Relaxed surfaces of AuAg2Ge2Si3P6 (Cm)

Miller indices refer to the conventional cell with roughly a = 10.3 Å, b = 14.4 Å, c = 8.8 Å, beta = 125.6°. A slab's termination, or an adsorbate's site, needn't be the most stable one. Unless it was free, the lattice is the bulk crystal's, which may come from another functional.

A (001) slab (8 Ag, 4 Au, 8 Ge, 24 P and 12 Si atoms), relaxed in r2SCAN with the first 21 atoms held:
56
Lattice="8.8268 0 0 -2.8497 8.3541 0 0 0 27.4449" pbc="T T F"
Ge 4.231 5.914 11.41
Si 7.353 1.026 12.603
P 0.779 1.088 12.577
Si -1.403 7.291 12.603
P 6.637 3.158 12.665
P 0.846 7.301 12.665
Ag 4.125 3.276 13.055
Ag 1.769 4.962 13.055
Ge 4.149 0.631 14.39
Ge -0.742 4.131 14.39
Ag 4.147 5.797 14.421
P 6.678 6.142 14.392
P 3.657 8.304 14.392
Ag 1.79 2.501 14.498
Au 4.157 3.359 15.942
Au 1.837 5.018 15.942
P 6.606 3.148 16.101
P 0.847 7.268 16.101
Si 7.319 1 16.211
Si -1.416 7.25 16.211
P 0.744 1.04 16.292
P 3.945 2.076 7.043
P 0.691 4.404 7.043
Ge 5.421 0.246 7.446
Ge -1.517 5.21 7.446
Ag 1.424 1.991 7.571
Ag 4.917 6.873 7.656
Au 7.741 1.052 8.772
Au -1.504 7.666 8.772
Si 4.441 3.081 8.922
P 6.705 3.261 8.887
Si 1.482 5.197 8.922
P 0.922 7.398 8.887
P 3.732 5.216 9.083
Ge 1.261 1.763 10.287
Si 4.391 0.013 10.813
P 3.618 2.121 10.839
P 0.839 4.109 10.839
Si -1.405 4.16 10.813
P 6.594 6.259 10.794
P 3.795 8.261 10.794
Ge 4.157 5.81 17.566
P 3.624 2.05 17.976
P 0.771 4.092 17.976
P 6.542 6.203 18.007
P 3.759 8.194 18.007
Si 7.318 4.104 18.058
Si 1.522 8.251 18.058
Ge 1.282 1.792 18.53
Si 4.576 3.217 19.617
Si 1.568 5.369 19.617
Ag 7.822 1.172 19.673
Ag -1.416 7.781 19.673
P 3.726 5.207 20.019
P 6.72 3.336 20.067
P 0.987 7.437 20.067

A (001) slab (8 Ag, 4 Au, 8 Ge, 24 P and 12 Si atoms), relaxed in r2SCAN with the first 25 atoms held:
56
Lattice="8.8268 0 0 -2.8497 8.3541 0 0 0 27.3357" pbc="T T F"
P 0.779 1.088 11.024
Si 7.353 1.026 11.05
P 6.637 3.158 11.112
Si -1.403 7.291 11.05
P 0.846 7.301 11.112
Ag 4.125 3.276 11.503
Ag 1.769 4.962 11.503
Ge 4.149 0.631 12.838
Ge -0.742 4.131 12.838
P 6.678 6.142 12.839
P 3.657 8.304 12.839
Ag 1.79 2.501 12.946
Ag 4.147 5.797 12.868
Au 4.157 3.359 14.39
Au 1.837 5.018 14.39
P 6.606 3.148 14.549
P 0.847 7.268 14.549
P 0.744 1.04 14.739
Si 7.319 1 14.658
Si -1.416 7.25 14.658
Ge 4.206 5.879 15.885
P 3.564 2.048 16.414
P 0.787 4.034 16.414
Si 7.358 4.134 16.439
Si 1.537 8.299 16.439
P 6.744 3.48 7.114
P 1.117 7.506 7.114
P 3.77 5.27 7.275
Au 7.362 1.324 7.739
Si 4.605 3.285 7.692
Si 1.622 5.418 7.692
Au -1.124 7.395 7.739
Ge 1.2 1.677 8.654
Si 7.367 4.146 9.19
Si 1.545 8.31 9.19
P 3.61 2.079 9.26
P 0.802 4.087 9.26
P 6.485 6.216 9.312
P 3.79 8.145 9.312
Ge 4.132 5.776 9.75
P 6.589 6.237 16.48
P 3.776 8.25 16.48
Ge 1.233 1.723 17
P 3.676 5.138 18.2
Si 4.391 3.004 18.334
P 6.641 3.221 18.347
Si 1.426 5.126 18.334
P 0.905 7.325 18.347
Ag 7.766 0.998 18.559
Ag -1.563 7.672 18.559
Ag 1.489 2.081 19.735
Ag 4.852 6.781 19.663
Ge 5.348 0.079 19.841
Ge -1.652 5.087 19.841
P 3.979 1.991 20.239
P 0.6 4.408 20.239

A (11-1) slab (8 Ag, 4 Au, 8 Ge, 24 P and 12 Si atoms), relaxed in r2SCAN with the first 21 atoms held:
56
Lattice="8.8268 0 0 -3.012 8.3317 0 0 0 27.4669" pbc="T T F"
Ge 4.149 5.86 11.389
Si 7.399 0.983 12.617
P 0.815 1.057 12.586
Si -1.508 7.244 12.627
P 6.637 3.094 12.698
P 0.744 7.294 12.703
Ag 4.125 3.371 12.997
Ag 1.79 5.008 13.058
Ge 4.231 0.619 14.442
Ge -0.742 4.091 14.409
P 6.606 6.065 14.426
P 3.564 8.23 14.418
Ag 1.769 2.519 14.452
Au 4.157 5.821 14.527
Ag 4.147 3.276 15.862
Au 1.837 4.982 15.959
P 6.678 3.076 16.146
P 0.787 7.226 16.133
Si 7.424 0.953 16.233
Si -1.468 7.198 16.232
P 0.846 1.001 16.273
P 3.869 2.02 7.055
P 0.622 4.334 7.05
Ge 5.447 0.21 7.464
Ge -1.611 5.094 7.47
Au 1.481 2.11 7.627
Ag 4.84 6.805 7.629
Au 7.713 1.024 8.747
Ag -1.631 7.722 8.74
Si 4.388 3.04 8.933
P 6.646 3.22 8.91
Si 1.423 5.149 8.939
P 0.844 7.332 8.898
P 3.669 5.163 9.063
Ge 1.253 1.768 10.276
Si -1.448 4.122 10.839
P 6.529 6.213 10.8
P 3.686 8.214 10.795
Si 1.425 8.324 10.823
P 3.613 2.087 10.852
P 0.801 4.086 10.865
Ge 4.172 5.767 17.537
P 3.689 1.972 18.038
P 0.846 4.074 17.99
P 6.537 6.145 18.024
P 3.708 8.117 18.033
Si -1.433 4.068 18.064
Si 1.46 8.16 18.121
Ge 1.33 1.76 18.527
Si 4.657 3.29 19.521
Ag 7.885 1.155 19.695
Ag -1.466 7.74 19.712
Si 1.486 5.193 19.834
P 3.707 5.198 20.013
P 6.773 3.326 20.083
P 0.933 7.335 20.11

A (110) slab (8 Ag, 4 Au, 8 Ge, 24 P and 12 Si atoms), relaxed in r2SCAN with the first 21 atoms held:
56
Lattice="8.8126 0 0 -2.9699 8.3121 0 0 0 27.5076" pbc="T T F"
Ge 4.548 6.677 11.424
P 2.031 3.147 12.593
Si 4.29 3.222 12.644
P 5.054 1.113 12.724
P -0.901 5.281 12.715
Si 1.35 5.308 12.663
Ag -1.891 7.614 13.029
Ag 7.584 1.004 13.07
P 5.085 4.315 14.438
Ge 3.598 0.14 14.464
Au 1.176 1.791 14.463
Ge 7.437 3.618 14.456
P 2.084 6.458 14.455
Ag 4.614 6.813 14.531
Ag 7.611 0.991 15.922
Au -1.794 7.64 15.901
P 5.039 1.146 16.187
P -0.939 5.344 16.163
P 2.011 3.203 16.326
Si 4.273 3.264 16.254
Si 1.32 5.352 16.252
P 7.838 2.16 7.038
P -0.681 8.041 6.955
Ge 1.632 7.552 7.32
Ge 6.317 3.991 7.418
Ag 1.545 2.084 7.524
Au 3.626 5.939 7.786
Au 4.071 3.282 8.626
Ag 1.479 4.657 8.796
P 5.032 1.054 8.918
Si 7.296 1.187 8.916
P -0.943 5.177 8.925
Si -1.49 7.368 8.888
P 5.053 7.366 9.08
Ge 1.562 2.45 10.308
P 2.066 0.141 10.819
Si 4.315 0.114 10.842
Si 7.235 4.225 10.844
P 4.981 4.332 10.827
P 2.167 6.321 10.829
P 8.038 2.125 10.854
Ge 4.507 6.804 17.57
P 2.026 0.168 18.046
P 4.964 4.451 18.049
Si 4.301 0.176 18.109
P 7.997 2.276 18.099
P 2.153 6.399 18.053
Si 7.208 4.415 18.154
Ge 1.535 2.47 18.592
Si 7.008 0.962 19.559
Ag 3.814 3.1 19.731
Ag 1.327 4.832 19.754
Si -1.622 7.343 19.846
P 4.969 7.343 20.016
P 4.901 0.924 20.135
P -1.074 5.214 20.154

A (111) slab (12 Ag, 6 Au, 12 Ge, 36 P and 18 Si atoms), relaxed in r2SCAN with the first 31 atoms held:
84
Lattice="8.8268 0 0 0.1154 14.4189 0 0 0 27.7608" pbc="T T F"
P 6.606 7.153 11.609
P 6.507 3.527 11.722
P 6.574 10.796 11.749
Ag 4.734 14.383 12.229
P 0.701 1.654 12.799
Si 7.319 5.345 12.775
P 0.744 5.42 12.825
P 0.787 8.85 12.783
Si 7.358 8.949 12.755
P 0.775 12.625 12.791
Ag 6.997 1.369 12.997
Ag 7.091 12.922 13.07
P 3.697 3.482 13.72
P 3.744 10.787 13.746
Si 1.433 3.521 13.824
P 3.564 7.128 13.773
Si 1.491 10.746 13.8
Ge 2.223 14.328 13.801
Ge 1.219 7.147 14.495
Au 4.687 1.453 14.704
Ag 4.755 12.97 14.707
Si 4.387 5.318 14.844
Si 4.412 8.935 14.842
P 6.63 5.287 14.918
P 6.661 8.974 14.891
Au 7.006 0.014 15.531
Ge 7.114 11.295 15.546
Ge 7.056 2.944 15.571
P 0.744 14.33 15.774
P 0.597 3.554 15.915
P 0.645 10.705 15.887
P 4.123 14.375 7.179
P 3.711 3.603 7.452
P 3.838 10.733 7.482
Ge 1.653 2.563 7.597
Ge 1.765 11.773 7.568
Au 1.836 14.375 7.769
P 6.726 5.396 8.37
P 6.864 8.919 8.386
Si 4.474 1.77 8.471
Si 4.597 12.571 8.484
P 6.72 1.698 8.56
P 6.847 12.619 8.588
Ag 4.256 5.469 9.053
Ag 4.43 8.82 9.061
Ge 7.867 7.108 9.529
Si 7.307 3.621 9.58
P 0.765 3.67 9.584
P 0.888 10.7 9.589
Si 7.417 10.69 9.617
P 0.634 14.396 9.781
Ge 7.098 14.383 10.24
Ag 1.524 6.037 10.336
Au 2.069 8.795 10.577
Si 1.477 1.829 10.7
P 3.729 1.787 10.674
Si 1.576 12.548 10.7
P 3.829 12.595 10.69
Au 4.15 7.104 11.343
Ge 4.174 4.085 11.389
Ge 4.199 10.314 11.404
Ag 7.894 7.109 15.985
Si 1.407 1.725 16.945
P 3.667 1.68 16.947
P 3.775 5.368 17.035
Ag 1.305 5.709 16.971
Ag 1.25 8.547 17.016
P 3.735 8.912 17.016
Si 1.471 12.507 16.962
P 3.721 12.558 16.977
P 6.468 3.497 17.931
P 6.495 10.709 17.906
P 6.529 14.29 18.084
Au 7.232 8.457 18.244
Si 4.216 3.477 18.288
Ag 7.371 5.751 18.318
Ge 4.856 7.182 18.269
Si 4.246 10.758 18.311
Si 7.548 1.714 18.574
Si 7.618 12.445 18.627
Ge 4.072 14.329 18.613
P 0.786 2.124 19.099
P 0.865 12.035 19.106
Ag 1.526 14.287 19.65

A (13-1) slab (12 Ag, 6 Au, 12 Ge, 36 P and 18 Si atoms), relaxed in r2SCAN with the first 31 atoms held:
84
Lattice="8.8594 0 0 0.1433 14.4186 0 0 0 27.634" pbc="T T F"
P 6.671 7.197 11.613
P 6.558 3.538 11.745
P 6.602 10.842 11.747
Ag 4.912 14.37 12.133
P 0.748 1.697 12.802
Si 7.374 5.377 12.76
P 0.766 5.464 12.781
P 0.797 8.911 12.765
Si 7.411 8.993 12.764
P 0.812 12.686 12.802
Ag 7.102 1.341 13.006
Au 7.205 12.858 13.027
P 3.718 3.535 13.727
P 3.601 7.179 13.737
P 3.767 10.803 13.71
Si 1.467 3.583 13.803
Si 1.516 10.777 13.796
Ge 2.288 14.371 13.803
Ge 1.242 7.192 14.457
Ag 4.769 1.394 14.646
Ag 4.815 12.947 14.621
Si 4.41 5.368 14.821
Si 4.468 8.972 14.818
P 6.655 5.326 14.891
P 6.719 9.013 14.899
Ge 7.101 2.998 15.523
Ge 7.204 11.348 15.539
Au 7.205 14.278 15.501
P 0.812 14.386 15.763
P 0.6 3.613 15.897
P 0.699 10.727 15.895
P 4.163 14.413 7.169
P 3.786 3.656 7.478
P 3.835 10.747 7.501
Ge 1.684 2.621 7.577
Ge 1.791 11.825 7.58
Au 1.733 0.011 7.758
P 6.723 5.435 8.415
P 6.93 8.939 8.406
P 6.752 1.726 8.547
Si 4.507 1.786 8.479
Si 4.614 12.597 8.468
P 6.865 12.643 8.559
Au 4.33 5.395 9.103
Ag 4.493 8.828 9.074
Si 7.344 3.629 9.593
P 0.775 3.666 9.577
Ge 7.971 7.149 9.556
P 0.881 10.75 9.569
Si 7.455 10.735 9.604
P 0.524 0.004 9.767
Ge 7.159 14.397 10.205
Ag 1.698 5.905 10.362
Ag 2.032 8.703 10.514
Si 1.496 1.839 10.695
P 3.754 1.781 10.678
Si 1.595 12.57 10.692
P 3.848 12.604 10.669
Au 4.206 7.03 11.327
Ge 4.214 4.073 11.39
Ge 4.246 10.315 11.367
Ag 7.943 7.162 15.968
Au 1.358 5.721 16.836
P 3.663 1.739 16.932
Si 1.415 1.783 16.948
Si 1.536 12.553 16.934
P 3.785 12.611 16.927
P 3.755 5.417 17.004
Ag 1.34 8.537 16.976
P 3.831 8.946 17
P 6.462 3.559 17.883
P 6.576 10.772 17.926
P 6.579 14.372 17.983
Ag 7.517 5.756 18.24
Ge 4.948 7.176 18.195
Si 4.331 10.816 18.249
Si 4.212 3.533 18.279
Ag 7.451 8.499 18.282
Si 7.55 1.79 18.527
Si 7.686 12.533 18.553
Ge 4.121 14.385 18.576
P 0.748 2.202 19.082
P 0.892 12.119 19.073
Ag 1.554 14.369 19.621

A (130) slab (12 Ag, 6 Au, 12 Ge, 36 P and 18 Si atoms), relaxed in r2SCAN with the first 33 atoms held:
84
Lattice="8.8126 0 0 -0.097 14.4763 0 0 0 27.7335" pbc="T T F"
P 2.212 3.686 11.751
P 2.193 10.921 11.784
P 2.181 0.055 11.868
Ge 4.564 3.091 12.116
Ge 4.548 11.502 12.115
Ag 4.711 0.134 12.222
P 5.001 5.439 12.73
Si 7.26 5.491 12.804
Si 7.243 9.101 12.812
P 4.981 9.173 12.751
Au 7.116 1.512 13.035
Ag 6.921 13.116 13.037
Ge 1.595 7.307 13.183
Si 1.4 3.683 13.849
Ge 0.725 0.083 13.861
P 7.951 3.667 13.942
P 8.055 7.295 13.88
Si 1.35 10.936 13.874
P 7.911 10.938 13.932
Ag 4.738 1.549 14.699
Ag 4.614 13.173 14.738
P 2.166 1.816 14.851
Si 4.32 5.53 14.89
P 2.069 5.581 14.862
P 2.031 9.03 14.893
Si 4.29 9.12 14.9
P 2.084 12.828 14.851
Au 7.116 0.098 15.512
P 5.163 3.723 15.94
P 5.085 10.963 15.907
P 5.054 7.333 16.023
Ge 7.518 4.304 16.271
Ge 7.437 10.369 16.272
Au 1.544 0.014 8.156
P 1.901 12.225 8.549
P 1.971 2.281 8.55
Ge 7.718 0.043 9.039
Si 3.992 12.648 9.045
Si 4.054 1.852 9.092
Si 7.398 3.607 9.398
Ag 4.317 5.915 9.4
Ge 6.791 7.348 9.389
Si 7.388 10.96 9.376
P 5.203 0.016 9.47
Au 4.455 8.64 9.465
P 5.143 3.627 9.761
P 5.131 10.913 9.752
P 7.874 5.522 10.618
P 7.915 9.09 10.638
P 7.94 1.813 10.742
Si 1.386 1.866 10.733
Ag 1.532 5.88 10.739
Ag 1.581 8.73 10.718
Si 1.331 12.707 10.725
P 7.895 12.753 10.718
Au 3.775 7.284 11.743
Ag 7.583 7.212 16.38
P 7.937 1.962 16.948
Si 1.28 12.741 16.946
P 7.832 12.726 16.93
Si 1.38 1.968 16.951
Au 0.864 8.931 17.136
Ge 4.65 0.093 17.424
Ag 1.341 6.169 17.382
P 2.28 0.112 17.892
Si 4.263 10.878 18.044
P 2.087 3.798 18.094
Si 4.368 3.78 18.077
Ge 3.827 7.299 18.122
P 1.971 10.91 18.086
Ag 7.277 8.993 18.642
Ag 7.4 5.597 18.677
P 4.973 1.844 19.074
P 4.859 12.807 19.063
Si 7.11 12.769 19.143
Si 7.222 1.89 19.157
P 4.926 5.565 19.291
P 4.821 9.102 19.27
Ag 1.294 0.092 20.098
Ge 1.254 2.726 20.126
Ge 1.136 11.939 20.142
P 7.974 3.7 20.209
P 7.859 10.946 20.172
P 7.708 0.085 20.41

A (100) slab (12 Ag, 6 Au, 12 Ge, 36 P and 18 Si atoms), relaxed in r2SCAN with the first 33 atoms held:
84
Lattice="8.8126 0 0 0 14.3573 0 0 0 27.8107" pbc="T T F"
Ge 4.564 4.171 11.448
Ge 4.564 10.186 11.448
P 2.166 7.179 11.697
P 2.212 3.56 11.784
P 2.212 10.797 11.784
Ag 4.048 0 12.23
Si 1.4 5.383 12.822
Si 1.4 8.974 12.822
P 8.024 1.718 12.879
P 7.951 5.472 12.854
P 7.951 8.886 12.854
P 8.024 12.64 12.879
Ag 1.741 1.449 13.123
Ag 1.741 12.908 13.123
P 5.001 3.54 13.792
P 5.001 10.817 13.792
Ge 6.568 0 13.892
Si 7.26 3.579 13.874
P 5.163 7.179 13.893
Si 7.26 10.778 13.874
Ge 7.518 7.179 14.562
Au 4.146 1.426 14.723
Au 4.146 12.931 14.723
Si 4.32 5.371 14.942
Si 4.32 8.987 14.942
P 2.069 5.321 14.973
P 2.069 9.036 14.973
Ag 1.768 0 15.581
Ge 1.595 3.007 15.639
Ge 1.595 11.35 15.639
P 8.009 0 15.887
P 8.055 3.619 15.974
P 8.055 10.738 15.974
P 4.791 0 7.285
P 5.021 3.622 7.479
P 5.021 10.736 7.479
Ag 7.185 0 7.621
Ge 7.11 2.632 7.555
Ge 7.11 11.726 7.555
Si 4.288 1.804 8.543
P 2.031 5.438 8.45
P 2.031 8.919 8.45
Si 4.288 12.554 8.543
P 2.032 1.735 8.626
P 2.032 12.622 8.626
Ag 4.518 5.533 9.058
Ag 4.518 8.825 9.058
Si 1.436 3.655 9.641
P 7.96 3.671 9.606
Ge 0.93 7.179 9.614
Si 1.436 10.702 9.641
P 7.96 10.687 9.606
P 8.175 0 9.831
Ge 1.735 0 10.298
Au 7.107 5.806 10.393
Au 7.107 8.552 10.393
P 4.999 1.856 10.749
P 4.999 12.501 10.749
Si 7.248 1.846 10.769
Si 7.248 12.511 10.769
Ag 4.733 7.179 11.379
Ag 0.825 7.179 16.044
P 4.965 1.761 17.026
Si 7.228 1.812 17.036
Si 7.228 12.545 17.036
P 4.965 12.596 17.026
P 4.946 5.413 17.129
Ag 7.424 5.761 17.085
Ag 7.424 8.596 17.085
P 4.946 8.944 17.129
P 2.179 3.596 17.993
P 2.179 10.761 17.993
P 2.186 0 18.314
Si 4.434 3.542 18.374
Au 1.461 5.839 18.359
Ge 3.84 7.179 18.397
Au 1.461 8.518 18.359
Si 4.434 10.815 18.374
Ge 4.665 0 18.69
Si 1.058 1.851 18.713
Si 1.058 12.506 18.713
P 7.796 2.265 19.196
P 7.796 12.092 19.196
Ag 7.186 0 19.733

A (22-1) slab (12 Ag, 6 Au, 12 Ge, 36 P and 18 Si atoms), relaxed in r2SCAN with the first 33 atoms held:
84
Lattice="8.8268 0 0 -0.0469 14.3799 0 0 0 27.813" pbc="T T F"
P 6.458 3.648 11.803
P 6.414 10.764 11.815
P 6.563 0.001 11.914
Ge 4.091 3.047 12.163
Ge 4.069 11.4 12.155
Ag 4.032 0.031 12.259
P 3.628 5.38 12.799
P 3.594 9.095 12.83
Si 1.376 5.406 12.861
Si 1.342 9.014 12.871
Au 1.722 1.556 13.031
Ag 1.606 13.049 13.1
Ge 6.999 7.195 13.248
Ge 7.969 0.008 13.925
Si 7.243 3.609 13.906
P 0.53 7.2 13.929
Si 7.236 10.799 13.918
P 0.672 3.584 14.005
P 0.653 10.848 13.981
Au 4.041 1.564 14.69
Ag 3.963 13.057 14.786
P 6.49 1.724 14.9
P 6.546 5.477 14.94
P 6.474 12.667 14.906
Si 4.297 5.415 14.951
P 6.546 8.914 14.957
Si 4.283 9.024 14.975
Ag 1.674 0.124 15.554
P 3.449 3.593 15.992
P 3.446 10.857 15.98
P 3.551 7.21 16.091
Ge 1.104 4.229 16.332
Ge 1.079 10.256 16.34
Ag 7.294 14.365 8.073
P 6.729 2.247 8.618
P 6.656 12.102 8.6
Ge 1.038 0.003 9.121
Si 4.654 1.82 9.109
Si 4.586 12.514 9.098
Si 1.286 3.539 9.425
Ag 4.368 5.835 9.413
Ge 1.853 7.232 9.394
Si 1.195 10.838 9.401
Au 4.156 8.527 9.484
P 3.471 14.36 9.527
P 3.535 3.567 9.774
P 3.448 10.783 9.808
P 0.807 5.426 10.659
P 0.717 8.963 10.675
Si 7.265 12.569 10.744
P 0.754 1.77 10.793
Si 7.317 1.828 10.776
Ag 7.158 5.818 10.757
P 0.685 12.613 10.764
Au 7.177 8.651 10.932
Ag 4.883 7.223 11.74
Ag 1.012 7.12 16.431
P 0.663 1.918 17.041
Si 7.243 1.901 17.026
P 0.672 12.591 17.006
Si 7.245 12.589 17.015
Au 7.706 8.811 17.192
Ge 3.982 0.029 17.498
Ag 7.253 6.064 17.473
P 6.349 0.041 17.959
Si 4.234 3.672 18.142
Si 4.24 10.755 18.121
P 6.536 10.759 18.147
P 6.513 3.714 18.179
Ge 4.745 7.183 18.194
Au 1.251 8.902 18.658
Ag 1.165 5.564 18.774
Si 1.377 1.822 19.242
P 3.633 1.758 19.159
Si 1.387 12.601 19.206
P 3.642 12.662 19.158
P 3.643 5.45 19.344
P 3.619 8.965 19.326
Ge 7.37 2.637 20.205
P 0.681 10.733 20.232
Ge 7.386 11.73 20.212
Ag 7.297 14.373 20.161
P 0.621 3.636 20.301
P 0.863 14.378 20.495

A (10-1) slab (12 Ag, 6 Au, 12 Ge, 36 P and 18 Si atoms), relaxed in r2SCAN with the first 33 atoms held:
84
Lattice="8.8594 0 0 0 14.3573 0 0 0 27.8295" pbc="T T F"
P 3.601 3.638 11.763
P 3.601 10.719 11.763
P 3.749 0 11.883
Ge 1.242 3.007 12.11
Ge 1.242 11.35 12.11
Ag 1.244 0 12.293
P 0.766 5.321 12.774
Si 7.374 5.383 12.839
P 0.766 9.036 12.774
Si 7.374 8.974 12.839
Ag 7.77 1.449 13.064
Ag 7.77 12.908 13.064
Ge 4.203 7.179 13.213
Ge 5.145 0 13.894
Si 4.41 3.6 13.873
P 6.655 3.56 13.944
P 6.558 7.179 13.929
Si 4.41 10.758 13.873
P 6.655 10.797 13.944
Au 1.203 1.426 14.82
Au 1.203 12.931 14.82
P 3.67 1.707 14.858
Si 1.467 5.371 14.914
P 3.718 5.461 14.919
P 3.718 8.896 14.919
Si 1.467 8.987 14.914
P 3.67 12.65 14.858
Ag 7.673 0 15.536
P 0.6 3.54 15.931
P 0.6 10.817 15.931
P 0.748 7.179 16.051
Ge 7.101 4.171 16.278
Ge 7.101 10.186 16.278
Ag 4.484 0 8.044
P 3.834 2.256 8.583
P 3.834 12.101 8.583
Ge 7.027 0 9.098
Si 1.764 1.835 9.099
Si 1.764 12.522 9.099
Si 7.25 3.548 9.389
Ag 1.663 5.803 9.419
Ag 1.663 8.554 9.419
Si 7.25 10.81 9.389
Ge 7.969 7.179 9.485
P 0.648 0 9.574
P 0.644 3.59 9.735
P 0.644 10.767 9.735
P 6.753 5.423 10.647
P 6.753 8.934 10.647
Si 4.476 1.824 10.721
Si 4.476 12.534 10.721
P 6.729 1.772 10.751
Au 4.337 5.767 10.831
Au 4.337 8.59 10.831
P 6.729 12.585 10.751
Ag 2.026 7.179 11.725
Ag 7.093 7.179 16.436
Si 4.417 1.839 16.983
P 6.664 1.851 16.983
Si 4.417 12.518 16.983
P 6.664 12.506 16.983
Ag 4.7 5.773 17.305
Ag 4.7 8.584 17.305
Ge 1.145 0 17.475
P 3.507 0 17.933
Si 1.397 3.627 18.086
P 3.674 3.628 18.133
Ge 2.035 7.179 18.106
Si 1.397 10.73 18.086
P 3.674 10.729 18.133
Au 7.306 5.356 18.618
Au 7.306 9.002 18.618
P 0.775 1.737 19.125
P 0.775 12.621 19.125
Si 7.378 1.792 19.185
P 0.83 5.447 19.249
P 0.83 8.91 19.249
Si 7.378 12.565 19.185
Ag 4.484 0 20.148
Ge 4.535 2.631 20.176
P 6.643 3.634 20.224
P 6.643 10.723 20.224
Ge 4.535 11.726 20.176
P 6.883 0 20.457

A (24-1) slab (16 Ag, 8 Au, 16 Ge, 48 P and 24 Si atoms), relaxed in r2SCAN with the first 56 atoms held:
112
Lattice="14.38 0 0 -7.1324 12.5318 0 0 0 24.7699" pbc="T T F"
Ge 7.23 4.362 10.142
Au 1.608 7.649 10.51
Ag 0.176 10.173 10.534
Ag -1.278 7.719 10.587
Si 5.43 1.218 10.843
Si 9.038 1.242 10.845
Si 3.643 4.362 10.84
Si 5.459 7.483 10.845
Si 10.833 4.35 10.857
Si 9.067 7.493 10.867
Au 1.579 0.961 11.114
Ge 0.04 3.695 11.096
Ge -4.07 10.965 11.088
Ge 4.283 10.957 11.082
Ag 13.073 1.057 11.154
Ag 7.294 11.062 11.155
P -1.676 5.392 11.536
P 1.76 5.409 11.524
P -3.476 8.611 11.538
P 3.64 8.635 11.542
P -1.736 11.606 11.536
P 7.227 2.366 11.571
P 5.514 5.359 11.585
P 8.95 5.353 11.605
P 1.979 11.637 11.557
P 3.611 2.269 11.686
P 10.875 2.257 11.665
P 7.255 8.561 11.673
Ge 0.068 8.572 13.084
Ag 0.147 1.851 13.476
Au -5.553 11.859 13.452
Ag 5.94 11.929 13.529
Si -1.731 5.428 13.785
Si 1.877 5.452 13.787
Si -3.518 8.572 13.782
Si 3.672 8.56 13.799
Si -1.702 11.692 13.787
Si 1.906 11.703 13.809
Ge 4.254 2.635 14.025
Ge 10.281 2.643 14.03
Ge 7.258 7.905 14.038
Ag 7.266 2.74 14.097
Au 8.798 5.17 14.056
Ag 5.912 5.267 14.096
P 3.611 0.313 14.484
P 10.875 0.289 14.48
P -1.765 3.284 14.478
P 1.95 3.315 14.499
P 0.065 6.576 14.513
P -5.401 9.619 14.466
P -1.648 9.568 14.527
P 1.789 9.563 14.547
P 5.542 9.602 14.478
P 7.227 0.239 14.615
P -3.55 6.479 14.628
P 3.714 6.467 14.607
Ge 0.148 0.27 7.16
Si -1.669 3.448 7.548
Si 5.42 9.587 7.52
Ge 0.139 12.175 7.49
Si 3.612 0.21 7.652
Si 1.795 3.308 7.766
Ag 5.778 3.444 8.137
Ag 7.248 6.073 8.144
Si 10.916 0.244 8.227
Ge -2.732 6.912 8.186
Au 1.42 10.004 8.204
Au 8.871 3.548 8.267
Ag 0.078 6.832 8.324
Ge 2.928 6.849 8.318
Ag -1.295 9.429 8.291
Si -5.319 9.679 8.355
P 8.912 1.154 8.545
P 12.738 1.349 8.514
P 7.18 10.719 8.515
P 5.536 1.019 8.573
P 3.569 4.506 8.586
P 10.997 4.598 8.593
P 5.278 7.536 8.58
P 9.291 7.491 8.586
P 1.849 1.232 8.678
P 0.046 4.319 8.737
P 3.73 10.623 8.68
P -3.431 10.717 8.66
Ge 0.061 0.252 16.333
Au 8.805 3.464 16.406
Ag 5.798 3.636 16.503
Ag 7.338 6.159 16.477
Si -5.183 9.672 16.745
Si 10.782 0.214 16.756
Si 3.676 0.268 16.777
Si -1.714 3.389 16.751
Si 1.876 3.434 16.798
Si 5.512 9.586 16.783
Ge 10.376 6.235 16.904
Ag 0.762 6.662 16.928
Au 2.221 9.082 16.867
Ag -1.07 10.199 16.9
Ge 7.158 0.042 17.009
Ge 3.426 6.712 16.978
P 1.822 1.295 17.541
P 12.647 1.258 17.537
P 7.341 10.719 17.518
P 9.019 1.345 17.66
P 5.396 1.424 17.665
P 0.054 4.409 17.689
P 3.693 4.457 17.694
P 5.541 7.497 17.659
P -3.415 10.735 17.655
P 3.775 10.694 17.727
P 10.759 4.176 17.78
P 8.964 7.682 17.85
